Relaxed crystal structures

La2NiOsO6 (P21/c), relaxed in r2SCAN:
{"group": "P2_1/n", "cell": {"a": 5.625, "b": 5.577, "c": 7.885, "beta": 90.08}, "sites": [["La", "4e", 0.9914, 0.0567, 0.2516], ["Ni", "2c", 0, 0.5, 0], ["Os", "2b", 0.5, 0, 0], ["O", "4e", 0.0867, 0.4976, 0.2524], ["O", "4e", 0.7042, 0.29, 0.05], ["O", "4e", 0.705, 0.3028, 0.4588]]}

Y2NiOsO6 (P21/c), relaxed in r2SCAN:
{"group": "P2_1/n", "cell": {"a": 5.218, "b": 5.802, "c": 7.475, "beta": 91.22}, "sites": [["Y", "4e", 0.969, 0.0808, 0.2497], ["Ni", "2c", 0, 0.5, 0], ["Os", "2b", 0.5, 0, 0], ["O", "4e", 0.1248, 0.4538, 0.2558], ["O", "4e", 0.6756, 0.3079, 0.0581], ["O", "4e", 0.6821, 0.3079, 0.4426]]}

Cd2NiOsO6 (P21/c), relaxed in r2SCAN:
{"group": "P2_1/n", "cell": {"a": 5.333, "b": 5.428, "c": 7.694, "beta": 90.33}, "sites": [["Cd", "4e", 0.9915, 0.0444, 0.2499], ["Ni", "2c", 0, 0.5, 0], ["Os", "2b", 0.5, 0, 0], ["O", "4e", 0.1, 0.457, 0.2598], ["O", "4e", 0.6879, 0.2939, 0.0586], ["O", "4e", 0.7069, 0.3096, 0.4522]]}

Pb2NiOsO6 (P21/c), relaxed in r2SCAN:
{"group": "P2_1/n", "cell": {"a": 5.623, "b": 5.58, "c": 7.864, "beta": 90.13}, "sites": [["Pb", "4e", 0.9925, 0.0213, 0.2495], ["Ni", "2c", 0, 0.5, 0], ["Os", "2b", 0.5, 0, 0], ["O", "4e", 0.0694, 0.4866, 0.2594], ["O", "4e", 0.7161, 0.2651, 0.0388], ["O", "4e", 0.7401, 0.2794, 0.4623]]}
